Relaxed structures from a DFT study of MoO2I2 adsorbed on Mo(110) precovered with 10.7 O per nm²

They can include metastable forms and reference structures, such as a clean host or a free molecule. Learned potentials proposed many of the starting structures, and made any amorphous part.

A slab (I2Mo65O14), relaxed in rev-vdW-DF2 with the first 32 atoms held:
81
Lattice="10.9074 0 0 -3.6358 10.2836 0 0 0 25" pbc="T T F"
Mo 0 0 6
Mo 2.727 0 6
Mo 5.454 0 6
Mo 8.181 0 6
Mo -0.909 2.571 6
Mo 1.818 2.571 6
Mo 4.545 2.571 6
Mo 7.272 2.571 6
Mo -1.818 5.142 6
Mo 0.909 5.142 6
Mo 3.636 5.142 6
Mo 6.363 5.142 6
Mo -2.727 7.713 6
Mo 0 7.713 6
Mo 2.727 7.713 6
Mo 5.454 7.713 6
Mo 0.909 1.285 8.226
Mo 3.636 1.285 8.226
Mo 6.363 1.285 8.226
Mo 9.089 1.285 8.226
Mo 0 3.856 8.226
Mo 2.727 3.856 8.226
Mo 5.454 3.856 8.226
Mo 8.181 3.856 8.226
Mo -0.909 6.427 8.226
Mo 1.818 6.427 8.226
Mo 4.545 6.427 8.226
Mo 7.272 6.427 8.226
Mo -1.818 8.998 8.226
Mo 0.909 8.998 8.226
Mo 3.636 8.998 8.226
Mo 6.363 8.998 8.226
Mo 1.83 2.54 10.383
Mo 4.567 2.524 10.441
Mo 0.917 5.082 10.441
Mo 0.027 7.649 10.424
Mo -0.88 10.221 10.379
Mo 1.863 10.231 10.449
Mo 8.16 0.04 10.55
Mo 10.902 0.005 10.45
Mo 7.261 2.589 10.531
Mo 9.989 2.588 10.478
Mo -1.807 5.142 10.458
Mo 3.664 5.099 10.458
Mo 6.338 5.184 10.531
Mo -2.732 7.729 10.47
Mo 2.765 7.67 10.471
Mo 5.433 7.747 10.503
Mo 1.1 1.255 12.496
Mo 3.729 0.996 12.56
Mo 2.854 3.566 12.57
Mo 1.898 6.104 12.606
Mo 0.944 8.71 12.609
Mo 8.297 3.991 12.709
Mo -0.805 6.319 12.684
Mo 7.371 6.577 12.731
Mo -1.751 8.919 12.661
Mo 9.225 1.389 12.833
Mo 0.11 3.742 12.809
Mo 6.414 9.17 12.756
Mo 6.259 1.842 12.897
Mo 5.351 4.395 12.933
Mo 4.385 6.936 12.922
Mo 3.463 9.529 12.973
O 5.295 0.114 13.65
O 4.451 2.653 13.625
O 3.529 5.213 13.696
O 2.568 7.799 13.689
O 0.513 5.416 13.918
O 8.638 5.607 13.916
O -0.448 7.942 13.854
O 7.634 0.891 13.986
O 9.512 3.038 13.978
O 6.8 3.464 13.967
O 5.881 6.029 13.956
O 4.909 8.531 13.951
O 7.732 8.254 14.057
O 9.995 0.253 14.438
Mo -2.705 10.253 14.675
I 1.451 2.7 15.158
I -1.006 9.63 16.604

A slab (I2Mo65O14), relaxed in rev-vdW-DF2 with the first 32 atoms held:
81
Lattice="10.9074 0 0 -3.6358 10.2836 0 0 0 25" pbc="T T F"
Mo 0 0 6
Mo 2.727 0 6
Mo 5.454 0 6
Mo 8.181 0 6
Mo -0.909 2.571 6
Mo 1.818 2.571 6
Mo 4.545 2.571 6
Mo 7.272 2.571 6
Mo -1.818 5.142 6
Mo 0.909 5.142 6
Mo 3.636 5.142 6
Mo 6.363 5.142 6
Mo -2.727 7.713 6
Mo 0 7.713 6
Mo 2.727 7.713 6
Mo 5.454 7.713 6
Mo 0.909 1.285 8.226
Mo 3.636 1.285 8.226
Mo 6.363 1.285 8.226
Mo 9.089 1.285 8.226
Mo 0 3.856 8.226
Mo 2.727 3.856 8.226
Mo 5.454 3.856 8.226
Mo 8.181 3.856 8.226
Mo -0.909 6.427 8.226
Mo 1.818 6.427 8.226
Mo 4.545 6.427 8.226
Mo 7.272 6.427 8.226
Mo -1.818 8.998 8.226
Mo 0.909 8.998 8.226
Mo 3.636 8.998 8.226
Mo 6.363 8.998 8.226
Mo 8.219 0.008 10.431
Mo 0.921 5.115 10.427
Mo 2.75 7.702 10.443
Mo 1.852 2.541 10.484
Mo -0.884 2.552 10.459
Mo 4.569 2.557 10.468
Mo 7.293 2.577 10.461
Mo -1.808 5.137 10.477
Mo 3.644 5.119 10.455
Mo 6.373 5.139 10.476
Mo -2.696 7.701 10.488
Mo 0.029 7.701 10.484
Mo 5.474 7.705 10.464
Mo -3.583 10.242 10.501
Mo -0.862 10.243 10.515
Mo 1.849 10.273 10.467
Mo 1.784 6.272 12.597
Mo 3.788 9.035 12.638
Mo 1.028 1.179 12.738
Mo 3.756 1.226 12.724
Mo 9.216 1.222 12.688
Mo 6.468 1.264 12.695
Mo 0.06 3.713 12.674
Mo 2.804 3.756 12.698
Mo 5.506 3.832 12.726
Mo 8.255 3.775 12.72
Mo -0.855 6.306 12.684
Mo 4.585 6.406 12.714
Mo 7.329 6.357 12.724
Mo 6.491 8.917 12.738
Mo -1.658 8.885 12.832
Mo 1.155 8.926 12.809
O 0.449 5.329 13.833
O 2.353 0.283 13.928
O 5.092 0.342 13.91
O 7.792 0.348 13.869
O 10.518 0.279 13.898
O 1.391 2.825 13.874
O 9.57 2.839 13.9
O 4.101 2.903 13.914
O 6.838 2.888 13.891
O 8.648 5.407 13.89
O 5.897 5.463 13.897
O 7.779 7.999 13.937
O 4.905 8.017 14.045
O 3.126 5.766 14.105
Mo 2.883 7.696 14.616
I 0.007 7.965 15.222
I 3.155 9.093 16.829

A slab (I2Mo65O14), relaxed in rev-vdW-DF2 with the first 32 atoms held:
81
Lattice="10.9074 0 0 -3.6358 10.2836 0 0 0 25" pbc="T T F"
Mo 0 0 6
Mo 2.727 0 6
Mo 5.454 0 6
Mo 8.181 0 6
Mo -0.909 2.571 6
Mo 1.818 2.571 6
Mo 4.545 2.571 6
Mo 7.272 2.571 6
Mo -1.818 5.142 6
Mo 0.909 5.142 6
Mo 3.636 5.142 6
Mo 6.363 5.142 6
Mo -2.727 7.713 6
Mo 0 7.713 6
Mo 2.727 7.713 6
Mo 5.454 7.713 6
Mo 0.909 1.285 8.226
Mo 3.636 1.285 8.226
Mo 6.363 1.285 8.226
Mo 9.089 1.285 8.226
Mo 0 3.856 8.226
Mo 2.727 3.856 8.226
Mo 5.454 3.856 8.226
Mo 8.181 3.856 8.226
Mo -0.909 6.427 8.226
Mo 1.818 6.427 8.226
Mo 4.545 6.427 8.226
Mo 7.272 6.427 8.226
Mo -1.818 8.998 8.226
Mo 0.909 8.998 8.226
Mo 3.636 8.998 8.226
Mo 6.363 8.998 8.226
Mo 0.018 -0.001 10.417
Mo -0.888 2.617 10.429
Mo -2.713 7.711 10.432
Mo 0.023 7.656 10.442
Mo -0.877 10.222 10.436
Mo 4.497 10.271 10.409
Mo 1.818 2.504 10.474
Mo 4.581 2.517 10.468
Mo 7.233 2.609 10.515
Mo -1.802 5.135 10.488
Mo 0.919 5.09 10.459
Mo 3.659 5.081 10.47
Mo 6.351 5.153 10.516
Mo 2.764 7.657 10.485
Mo 5.439 7.734 10.504
Mo 1.844 10.226 10.467
Mo 9.104 1.258 12.405
Mo 3.737 0.991 12.629
Mo 2.855 3.542 12.614
Mo 1.9 6.098 12.624
Mo 1.021 8.706 12.605
Mo 6.407 9.085 12.614
Mo 0.938 1.242 12.699
Mo -0.8 6.396 12.709
Mo 7.37 6.54 12.668
Mo -1.775 8.943 12.686
Mo 8.345 4.004 12.818
Mo 0.11 3.784 12.911
Mo 5.352 4.385 12.922
Mo 6.3 1.857 12.956
Mo 4.378 6.947 12.974
Mo 3.495 9.556 12.953
O 5.391 0.127 13.706
O 4.442 2.669 13.686
O 3.539 5.207 13.708
O 2.604 7.779 13.719
O 2.282 0.25 13.848
O 8.636 5.702 13.925
O 5.875 6.025 13.936
O -0.425 8.02 13.87
O 7.658 8.198 13.864
O 4.955 8.615 13.918
O 7.866 0.958 14.032
O 6.804 3.478 14.007
O 0.503 5.488 13.951
O 9.527 3.479 14.426
Mo 9.949 1.649 14.665
I 1.508 2.829 15.306
I 6.401 10.172 16.615

A slab (I2Mo65O14), relaxed in rev-vdW-DF2 with the first 32 atoms held:
81
Lattice="10.9074 0 0 -3.6358 10.2836 0 0 0 25" pbc="T T F"
Mo 0 0 6
Mo 2.727 0 6
Mo 5.454 0 6
Mo 8.181 0 6
Mo -0.909 2.571 6
Mo 1.818 2.571 6
Mo 4.545 2.571 6
Mo 7.272 2.571 6
Mo -1.818 5.142 6
Mo 0.909 5.142 6
Mo 3.636 5.142 6
Mo 6.363 5.142 6
Mo -2.727 7.713 6
Mo 0 7.713 6
Mo 2.727 7.713 6
Mo 5.454 7.713 6
Mo 0.909 1.285 8.226
Mo 3.636 1.285 8.226
Mo 6.363 1.285 8.226
Mo 9.089 1.285 8.226
Mo 0 3.856 8.226
Mo 2.727 3.856 8.226
Mo 5.454 3.856 8.226
Mo 8.181 3.856 8.226
Mo -0.909 6.427 8.226
Mo 1.818 6.427 8.226
Mo 4.545 6.427 8.226
Mo 7.272 6.427 8.226
Mo -1.818 8.998 8.226
Mo 0.909 8.998 8.226
Mo 3.636 8.998 8.226
Mo 6.363 8.998 8.226
Mo 1.827 2.583 10.423
Mo -0.878 10.273 10.408
Mo -0.87 2.545 10.504
Mo 7.315 2.541 10.477
Mo 4.572 2.556 10.451
Mo -1.773 5.107 10.488
Mo 0.92 5.13 10.473
Mo 3.648 5.127 10.469
Mo 6.394 5.128 10.479
Mo -2.713 7.695 10.482
Mo 0.022 7.697 10.46
Mo 2.739 7.702 10.472
Mo 5.463 7.694 10.467
Mo -3.622 10.266 10.486
Mo 1.842 10.264 10.457
Mo 4.581 10.265 10.5
Mo 1.138 1.276 12.564
Mo 3.728 1.309 12.637
Mo 2.864 3.87 12.627
Mo 6.46 1.229 12.684
Mo 8.306 3.738 12.716
Mo 5.588 3.824 12.708
Mo -0.803 6.331 12.697
Mo 7.378 6.326 12.741
Mo 1.901 6.386 12.707
Mo 4.636 6.362 12.718
Mo -1.804 8.921 12.676
Mo 3.672 8.908 12.719
Mo 0.914 8.985 12.715
Mo 6.384 8.85 12.765
Mo 9.18 1.118 12.883
Mo 0.117 3.739 12.859
O 4.149 2.922 13.832
O -0.468 7.998 13.841
O 7.636 0.263 13.921
O 4.957 0.363 13.85
O 6.874 2.871 13.886
O 0.517 5.441 13.914
O 3.22 5.445 13.886
O 5.967 5.437 13.914
O 8.695 5.388 13.885
O 4.964 7.946 13.929
O 2.241 8.036 13.888
O 9.55 2.795 13.951
O 7.754 8.046 14.058
O 6.305 10.215 14.424
Mo -2.765 10.106 14.708
I 1.311 2.53 15.258
I -1.196 9.458 16.718

A slab (I2Mo65O14), relaxed in rev-vdW-DF2 with the first 32 atoms held:
81
Lattice="10.9074 0 0 -3.6358 10.2836 0 0 0 25" pbc="T T F"
Mo 0 0 6
Mo 2.727 0 6
Mo 5.454 0 6
Mo 8.181 0 6
Mo -0.909 2.571 6
Mo 1.818 2.571 6
Mo 4.545 2.571 6
Mo 7.272 2.571 6
Mo -1.818 5.142 6
Mo 0.909 5.142 6
Mo 3.636 5.142 6
Mo 6.363 5.142 6
Mo -2.727 7.713 6
Mo 0 7.713 6
Mo 2.727 7.713 6
Mo 5.454 7.713 6
Mo 0.909 1.285 8.226
Mo 3.636 1.285 8.226
Mo 6.363 1.285 8.226
Mo 9.089 1.285 8.226
Mo 0 3.856 8.226
Mo 2.727 3.856 8.226
Mo 5.454 3.856 8.226
Mo 8.181 3.856 8.226
Mo -0.909 6.427 8.226
Mo 1.818 6.427 8.226
Mo 4.545 6.427 8.226
Mo 7.272 6.427 8.226
Mo -1.818 8.998 8.226
Mo 0.909 8.998 8.226
Mo 3.636 8.998 8.226
Mo 6.363 8.998 8.226
Mo 4.526 2.638 10.44
Mo 3.604 5.218 10.438
Mo -0.015 7.735 10.442
Mo 2.686 0.039 10.459
Mo 8.179 0.002 10.461
Mo 5.428 0.062 10.46
Mo -0.887 2.545 10.489
Mo 1.771 2.615 10.485
Mo 7.269 2.581 10.48
Mo 6.354 5.146 10.468
Mo 9.094 5.1 10.479
Mo 0.862 5.2 10.458
Mo 5.452 7.714 10.467
Mo 8.185 7.658 10.451
Mo 2.699 7.782 10.462
Mo -3.611 10.262 10.529
Mo 3.526 1.664 12.623
Mo 2.612 4.214 12.618
Mo -1.76 8.689 12.624
Mo 0.808 9.324 12.64
Mo 8.989 1.183 12.693
Mo 6.247 1.384 12.729
Mo 8.126 3.782 12.727
Mo 5.337 3.981 12.687
Mo 4.432 6.567 12.714
Mo 1.718 6.803 12.673
Mo 6.263 8.899 12.713
Mo 3.535 9.127 12.733
Mo 0.097 3.402 12.83
Mo -0.839 5.889 12.825
Mo 7.276 6.337 12.779
Mo 1.039 0.828 13
O 0.985 5.106 13.647
O 2.843 0.004 13.676
O 1.973 2.568 13.736
O -0.436 1.816 13.925
O 7.711 2.164 13.897
O 4.937 2.37 13.9
O 6.773 4.688 13.895
O 4.019 4.931 13.879
O 5.879 7.265 13.93
O 3.103 7.503 13.931
O -0.353 7.646 13.863
O 4.998 9.86 13.937
O 2.183 10.068 13.924
O -3.128 9.314 14.065
Mo -2.228 7.45 14.723
I -1.504 4.919 15.501
I 7.57 7.893 17.086

A slab (Mo64O12), relaxed in rev-vdW-DF2 with the first 32 atoms held:
76
Lattice="10.9074 0 0 -3.6358 10.2836 0 0 0 25" pbc="T T F"
Mo 0 0 6
Mo 2.727 0 6
Mo 5.454 0 6
Mo 8.181 0 6
Mo -0.909 2.571 6
Mo 1.818 2.571 6
Mo 4.545 2.571 6
Mo 7.272 2.571 6
Mo -1.818 5.142 6
Mo 0.909 5.142 6
Mo 3.636 5.142 6
Mo 6.363 5.142 6
Mo -2.727 7.713 6
Mo 0 7.713 6
Mo 2.727 7.713 6
Mo 5.454 7.713 6
Mo 0.909 1.285 8.226
Mo 3.636 1.285 8.226
Mo 6.363 1.285 8.226
Mo 9.089 1.285 8.226
Mo 0 3.856 8.226
Mo 2.727 3.856 8.226
Mo 5.454 3.856 8.226
Mo 8.181 3.856 8.226
Mo -0.909 6.427 8.226
Mo 1.818 6.427 8.226
Mo 4.545 6.427 8.226
Mo 7.272 6.427 8.226
Mo -1.818 8.998 8.226
Mo 0.909 8.998 8.226
Mo 3.636 8.998 8.226
Mo 6.363 8.998 8.226
Mo 0.036 7.685 10.446
Mo 2.753 7.697 10.411
Mo -0.896 2.559 10.483
Mo 1.838 2.559 10.482
Mo 4.573 2.553 10.476
Mo 7.281 2.566 10.489
Mo -1.803 5.135 10.49
Mo 0.937 5.135 10.464
Mo 3.661 5.132 10.469
Mo 6.389 5.122 10.46
Mo -2.702 7.691 10.464
Mo 5.468 7.686 10.457
Mo -0.872 10.249 10.481
Mo -3.615 10.261 10.489
Mo 1.841 10.253 10.488
Mo 4.556 10.264 10.473
Mo 4.525 6.431 12.584
Mo 1.077 8.898 12.645
Mo 6.484 9.001 12.649
Mo 1.041 1.197 12.727
Mo 3.758 1.208 12.732
Mo 6.496 1.273 12.732
Mo 9.204 1.271 12.737
Mo 2.747 3.721 12.656
Mo 0.041 3.755 12.725
Mo 8.221 3.809 12.739
Mo -0.861 6.328 12.659
Mo 1.842 6.377 12.668
Mo 7.271 6.437 12.74
Mo -1.625 8.876 12.724
Mo 3.811 8.972 12.664
Mo 5.442 3.847 12.754
O 5.1 0.17 13.844
O 2.379 0.224 13.889
O 7.81 0.245 13.888
O 10.518 0.293 13.885
O 1.373 2.846 13.9
O 4.054 2.877 13.903
O 6.785 2.908 13.919
O 9.541 2.882 13.942
O 0.518 5.461 13.86
O 8.635 5.504 13.872
O 5.779 5.559 13.862
O 7.796 8.075 13.861
